Relaxed structures from a DFT study of interstitial H in amorphous In-Ga-Zn oxide (In:Ga:Zn = 1:3:6)

They can include metastable forms and reference structures, such as a clean host or a free molecule. Learned potentials proposed many of the starting structures, and made any amorphous part.

A periodic cell (Ga21HIn7O84Zn42, charge -1), relaxed in r2SCAN:
155
Lattice="12.4726 0 0 0 12.4726 0 0 0 12.4726" pbc="T T T"
O 5.909 6.177 0.047
Zn 1.89 2.015 0.054
O 2.714 5.886 0.216
O 5.628 11.451 0.19
Ga 10.31 6.254 0.273
Ga 2.474 9.345 0.322
Zn 9.585 11.888 0.334
O 8.102 0.743 0.475
Zn 12.113 8.86 0.642
Ga 8.777 9.083 0.599
O 11.712 10.834 0.725
O 3.507 0.935 0.8
O 10.874 2.698 0.862
O 4.628 3.773 1.236
O 1.476 3.318 1.475
O 7.54 3.738 1.518
Zn 6.355 7.537 1.517
Zn 11.933 0.91 1.561
Zn 6.852 12.238 1.563
In 8.985 2.249 1.709
In 12.038 4.389 1.744
Zn 2.919 4.66 1.704
Ga 4.432 2.099 1.936
O 10.251 5.54 1.927
O 9.248 10.417 1.851
Zn 2.301 11.699 1.891
H 5.137 5.39 2.036
O 8.251 7.886 2.027
O 1.921 9.631 2.039
O 10.174 0.5 2.282
Ga 11.038 10.499 2.431
O 5.985 1.3 2.488
O 11.471 8.692 2.453
O 0.994 0.443 2.593
O 5.114 8.589 2.648
O 5.704 5.88 2.669
O 0.675 6.203 2.716
O 6.796 10.974 2.949
Ga 6.975 4.532 3.044
Zn 9.194 6.6 3.154
Zn 8.122 9.628 3.281
Ga 5.171 10.268 3.348
O 3.714 11.357 3.296
O 3.46 2.064 3.549
In 1.295 2.301 3.462
O 11.981 3.443 3.587
Ga 12.152 7.461 3.593
Zn 2.277 8.724 3.594
Zn 2.142 5.67 3.923
Zn 4.79 7.154 3.896
O 8.393 1.952 4.003
O 11.199 11.111 4.105
Ga 6.527 1.883 4.159
O 8.118 5.348 4.177
In 9.761 0.165 4.318
O 5.907 3.639 4.319
Zn 3.864 3.912 4.336
Zn 3.824 0.367 4.498
O 10.756 6.652 4.492
O 3.045 7.357 4.624
Zn 11.607 4.884 4.846
O 0.654 8.509 4.835
O 8.24 8.534 4.786
O 5.567 10.068 5.239
O 5.617 0.858 5.373
Zn 12.084 10.042 5.426
O 8.419 11.496 5.411
O 1.171 1.999 5.48
O 5.869 7.101 5.52
O 0.887 5.523 5.564
Zn 9.191 2.707 5.763
Zn 9.703 7.64 5.763
Ga 6.729 8.702 5.833
Zn 6.631 11.734 5.837
O 10.421 1.141 6.02
In 7.116 5.351 6.036
O 3.4 3.773 6.207
Zn 11.988 2.494 6.334
O 10.75 3.937 6.275
O 3.224 12.157 6.319
Zn 1.369 0.369 6.422
Zn 1.242 7.434 6.454
O 10.596 9.206 6.467
Zn 4.198 10.474 6.688
Ga 1.896 4.612 6.828
Zn 4.339 6.886 6.836
Zn 9.026 10.381 6.804
O 0.31 11.239 6.785
O 8.019 3.685 6.872
O 8.705 6.517 7.026
Zn 4.605 0.806 7.204
O 7.573 9.167 7.42
O 5.608 5.449 7.503
O 2.583 6.309 7.451
O 4.336 8.76 7.459
Zn 11.183 12.447 7.466
Zn 4.69 3.802 7.624
Zn 9.553 4.723 7.604
O 5.649 11.622 7.603
O 0.052 1.308 7.796
O 0.445 8.573 7.932
Ga 11.189 9.314 8.249
O 10.143 11.076 8.347
O 1.182 3.982 8.4
Ga 8.271 7.724 8.402
Zn 1.201 10.571 8.355
O 4.843 2.117 8.459
O 9.903 8.246 9.087
Ga 4.21 8.756 9.28
In 1.09 1.974 9.419
O 10.157 4.896 9.367
Zn 2.73 5.674 9.357
Ga 5.962 11.588 9.398
Zn 5.854 5.55 9.484
O 2.555 9.636 9.539
Zn 12.109 4.738 9.594
O 7.078 7.093 9.567
O 1.209 12.164 9.64
O 4.184 4.417 9.706
O 4.119 7.065 9.942
Zn 0.995 8.3 9.858
O 7.469 12.435 9.939
O 5.557 9.857 10.038
Zn 9.223 11.66 10.007
O 0.994 6.284 10.111
O 12.013 9.79 10.111
Ga 4.375 2.641 10.17
O 4.436 12.342 10.231
Zn 2.812 11.398 10.442
O 12.116 3.01 10.477
O 6.974 4.277 10.565
Ga 8.832 4.363 10.562
O 2.69 2.143 10.742
Zn 10.288 9.056 10.765
O 10.542 0.19 11.128
Zn 7.568 1.531 11.142
O 9.185 2.637 11.101
In 0.012 11.616 11.344
Zn 7.345 6.902 11.425
O 5.609 2.023 11.491
Ga 10.972 2.044 11.517
O 9.093 10.337 11.583
O 8.909 5.803 11.735
Zn 4.215 6.788 11.875
Ga 5.634 9.783 11.899
Ga 4.726 0.431 11.968
Ga 1.129 6.334 11.976
O 1.116 8.235 12.063
O 0.24 1.047 12.236
O 2.089 11.074 12.244
O 4.119 8.784 12.281
Zn 6.224 4.158 12.446
O 12.016 5.551 12.385
O 7.038 8.713 12.387
O 10.343 8.096 12.462

A periodic cell (Ga21HIn7O84Zn42, charge -1), relaxed in HSE06:
155
Lattice="12.4726 0 0 0 12.4726 0 0 0 12.4726" pbc="T T T"
Zn 1.886 2.005 0.044
O 5.915 6.185 0.049
O 2.715 5.895 0.214
O 5.637 11.457 0.173
Ga 10.322 6.253 0.27
Ga 2.473 9.35 0.317
Zn 9.58 11.88 0.325
O 8.108 0.743 0.481
Ga 8.786 9.078 0.585
Zn 12.116 8.87 0.65
O 11.708 10.841 0.73
O 3.518 0.946 0.783
O 10.861 2.698 0.867
O 4.636 3.769 1.241
O 1.468 3.315 1.465
O 7.55 3.726 1.54
Zn 6.363 7.533 1.514
Zn 11.925 0.912 1.569
Zn 6.84 12.238 1.56
In 8.984 2.237 1.712
In 12.04 4.388 1.742
Zn 2.916 4.648 1.684
O 9.245 10.412 1.836
Ga 4.432 2.097 1.933
O 10.259 5.535 1.917
Zn 2.285 11.683 1.912
H 5.138 5.38 2.038
O 8.26 7.882 2.016
O 1.931 9.629 2.035
O 10.167 0.505 2.301
Ga 11.025 10.5 2.429
O 5.979 1.297 2.485
O 11.476 8.703 2.458
O 0.996 0.456 2.588
O 5.701 5.868 2.669
O 0.664 6.21 2.723
O 5.146 8.591 2.661
O 6.798 10.976 2.952
Ga 6.962 4.522 3.055
Zn 9.194 6.577 3.143
Zn 8.106 9.605 3.252
O 3.72 11.343 3.301
Ga 5.18 10.268 3.353
O 3.458 2.052 3.54
In 1.302 2.305 3.451
O 12.007 3.458 3.578
Ga 12.142 7.465 3.593
Zn 2.262 8.728 3.601
Zn 2.124 5.688 3.94
Zn 4.8 7.155 3.899
O 8.389 1.943 4.006
O 11.188 11.111 4.099
Ga 6.529 1.874 4.15
O 8.094 5.355 4.18
In 9.761 0.162 4.326
O 5.905 3.62 4.316
Zn 3.863 3.892 4.34
Zn 3.827 0.359 4.497
O 10.748 6.657 4.485
O 3.054 7.363 4.612
Zn 11.611 4.889 4.844
O 0.646 8.511 4.833
O 8.239 8.549 4.783
O 5.577 10.066 5.242
O 5.623 0.852 5.364
Zn 12.076 10.048 5.427
O 8.429 11.522 5.436
O 1.161 1.97 5.45
O 5.876 7.101 5.529
O 0.871 5.545 5.589
Zn 9.191 2.703 5.761
Zn 9.693 7.645 5.753
Ga 6.735 8.699 5.829
Zn 6.634 11.732 5.833
O 10.42 1.136 6.017
In 7.128 5.36 6.048
O 3.375 3.789 6.208
Zn 11.99 2.472 6.316
O 10.756 3.926 6.261
O 3.232 12.158 6.322
Zn 1.378 0.361 6.422
Zn 1.222 7.439 6.467
O 10.592 9.204 6.465
Zn 4.217 10.477 6.691
Ga 1.887 4.634 6.841
Zn 4.347 6.894 6.849
Zn 9.024 10.376 6.806
O 0.306 11.236 6.792
O 8.025 3.695 6.865
O 8.71 6.519 7.028
Zn 4.629 0.802 7.196
O 7.576 9.154 7.415
O 5.613 5.44 7.493
O 2.584 6.318 7.458
O 4.326 8.765 7.472
Zn 11.192 12.448 7.462
Zn 4.662 3.808 7.62
Zn 9.569 4.72 7.59
O 5.661 11.623 7.61
O 0.072 1.305 7.792
O 0.426 8.574 7.94
Ga 11.177 9.311 8.243
O 10.149 11.073 8.346
O 1.166 3.984 8.395
Ga 8.273 7.721 8.402
Zn 1.16 10.581 8.392
O 4.825 2.12 8.45
O 9.899 8.251 9.087
Ga 4.2 8.765 9.287
In 1.077 1.985 9.417
O 10.157 4.886 9.359
Zn 2.741 5.694 9.364
Ga 5.958 11.589 9.405
Zn 5.875 5.528 9.471
O 2.549 9.64 9.543
Zn 12.11 4.732 9.593
O 7.088 7.08 9.563
O 4.188 4.416 9.697
O 1.19 12.175 9.661
Zn 0.993 8.302 9.86
O 7.467 12.429 9.937
O 4.113 7.08 9.953
O 5.55 9.86 10.043
Zn 9.225 11.659 10.003
O 0.998 6.288 10.12
O 12.02 9.802 10.11
Ga 4.367 2.639 10.159
O 4.429 12.334 10.234
Zn 2.796 11.402 10.444
O 12.109 3 10.477
O 6.99 4.284 10.58
Ga 8.845 4.361 10.563
O 2.679 2.151 10.722
Zn 10.306 9.054 10.764
O 10.542 0.19 11.133
Zn 7.572 1.527 11.138
O 9.19 2.635 11.094
Zn 7.354 6.891 11.421
In 0.007 11.625 11.356
O 5.605 2.019 11.469
Ga 10.969 2.042 11.524
O 9.101 10.328 11.572
O 8.93 5.804 11.727
Zn 4.219 6.803 11.883
Ga 5.64 9.783 11.9
Ga 4.732 0.435 11.96
Ga 1.133 6.34 11.979
O 1.118 8.237 12.073
O 0.227 1.047 12.242
O 2.078 11.072 12.245
O 4.124 8.798 12.297
O 12.028 5.556 12.398
O 7.046 8.716 12.38
Zn 6.237 4.168 12.46
O 10.351 8.093 12.46

A periodic cell (Ga21In7O84Zn42), relaxed in r2SCAN:
154
Lattice="12.4726 0 0 0 12.4726 0 0 0 12.4726" pbc="T T T"
Zn 1.904 1.893 0.139
O 2.713 5.969 0.061
O 5.682 11.429 0.172
Ga 10.318 6.226 0.278
Ga 2.475 9.332 0.329
Zn 9.578 11.867 0.319
O 8.115 0.749 0.47
Zn 12.068 8.897 0.582
Ga 8.743 9.039 0.599
O 11.691 10.858 0.732
O 3.539 0.823 0.811
O 10.912 2.689 0.891
Zn 3.096 4.467 1.047
O 4.699 3.561 1.121
O 1.58 3.342 1.524
O 7.531 3.726 1.546
Zn 6.291 7.355 1.546
Zn 11.923 0.827 1.558
Zn 6.917 12.184 1.552
In 8.999 2.26 1.709
In 12.09 4.37 1.737
O 9.222 10.373 1.838
Ga 4.489 1.968 1.937
O 10.323 5.539 1.944
Zn 2.323 11.661 1.882
O 8.213 7.834 2.041
O 1.946 9.609 2.051
O 10.173 0.457 2.267
O 11.483 8.687 2.409
Ga 11.001 10.482 2.424
O 6.029 1.214 2.531
O 1.03 0.446 2.567
O 5.526 5.848 2.646
O 5.092 8.609 2.635
O 0.718 6.176 2.746
Ga 6.804 4.619 2.975
O 6.835 10.985 2.994
Zn 9.162 6.524 3.132
Zn 8.079 9.538 3.239
Ga 5.207 10.263 3.345
O 3.724 11.328 3.294
O 3.469 2.035 3.534
In 1.287 2.267 3.476
O 12.045 3.476 3.611
Ga 12.135 7.478 3.557
Zn 2.409 8.726 3.592
Zn 4.963 7.128 3.899
O 8.494 1.928 4.003
O 8.056 5.319 4.134
O 11.21 11.078 4.097
Ga 6.662 1.82 4.154
Zn 1.924 5.993 4.194
In 9.806 0.153 4.321
O 6.014 3.556 4.362
Zn 3.871 0.29 4.51
O 10.739 6.675 4.46
O 3.183 7.32 4.622
Zn 4.16 3.361 4.712
Zn 11.506 4.897 4.832
O 0.712 8.474 4.811
O 8.242 8.637 4.857
O 5.573 10.095 5.251
O 5.616 0.904 5.383
Zn 12.127 10.032 5.415
O 1.314 2.097 5.517
O 8.447 11.644 5.523
O 5.911 7.119 5.595
O 0.735 5.598 5.683
Zn 9.696 7.664 5.744
Zn 9.245 2.68 5.8
Zn 6.633 11.741 5.838
Ga 6.719 8.735 5.901
O 10.541 1.166 5.977
In 7.138 5.335 6.027
O 3.369 4.215 6.101
Zn 12.066 2.527 6.347
O 10.787 3.936 6.308
O 3.24 12.147 6.311
Zn 1.418 0.416 6.435
O 10.628 9.213 6.457
Zn 1.144 7.526 6.566
Zn 4.189 10.473 6.682
O 0.353 11.274 6.734
Zn 4.32 6.872 6.821
Zn 9.041 10.373 6.769
O 8.057 3.676 6.874
Ga 1.797 4.726 6.909
O 8.727 6.517 7.009
Zn 4.641 0.769 7.252
O 4.367 8.764 7.433
Zn 11.23 12.465 7.438
O 5.608 5.416 7.5
O 2.522 6.409 7.495
O 7.591 9.198 7.473
Zn 9.565 4.735 7.615
O 5.662 11.624 7.612
Zn 4.545 3.89 7.683
O 0.125 1.322 7.79
O 0.432 8.68 7.959
Ga 11.167 9.372 8.262
Zn 1.241 10.625 8.316
O 10.182 11.102 8.334
O 4.377 2.17 8.389
Ga 8.295 7.719 8.392
O 1.215 3.99 8.454
O 9.923 8.245 9.075
Ga 4.226 8.775 9.251
O 10.17 4.905 9.378
Zn 2.74 5.742 9.401
Ga 5.999 11.546 9.406
In 1.128 1.961 9.455
Zn 5.912 5.509 9.482
O 2.569 9.649 9.507
Zn 12.106 4.731 9.617
O 7.13 7.041 9.556
O 1.225 12.167 9.646
O 4.188 4.446 9.756
O 4.148 7.085 9.894
Zn 0.986 8.368 9.87
O 7.489 12.437 9.914
O 5.596 9.824 10.035
Zn 9.24 11.66 9.995
O 0.953 6.333 10.062
Ga 4.333 2.654 10.196
O 11.983 9.797 10.16
O 4.445 12.303 10.204
O 12.127 2.995 10.479
O 7.006 4.199 10.531
Zn 2.817 11.376 10.458
Ga 8.854 4.339 10.56
O 2.676 2.172 10.839
Zn 10.247 9.045 10.763
O 10.551 0.182 11.126
Zn 7.591 1.531 11.127
O 9.216 2.627 11.132
In 0.004 11.604 11.331
O 5.617 1.966 11.405
Zn 7.387 6.901 11.417
Ga 10.992 2.034 11.533
O 9.056 10.322 11.579
O 8.905 5.748 11.774
Zn 4.289 6.845 11.816
Ga 4.762 0.39 11.935
Ga 1.083 6.383 11.913
Ga 5.658 9.754 11.902
O 1.098 8.261 12.056
O 0.241 1.026 12.249
O 4.112 8.796 12.25
O 2.067 11.055 12.245
Zn 6.306 4.149 12.449
O 12.034 5.531 12.383
O 5.928 6.117 12.429
O 7.019 8.65 12.406
O 10.317 8.067 12.455
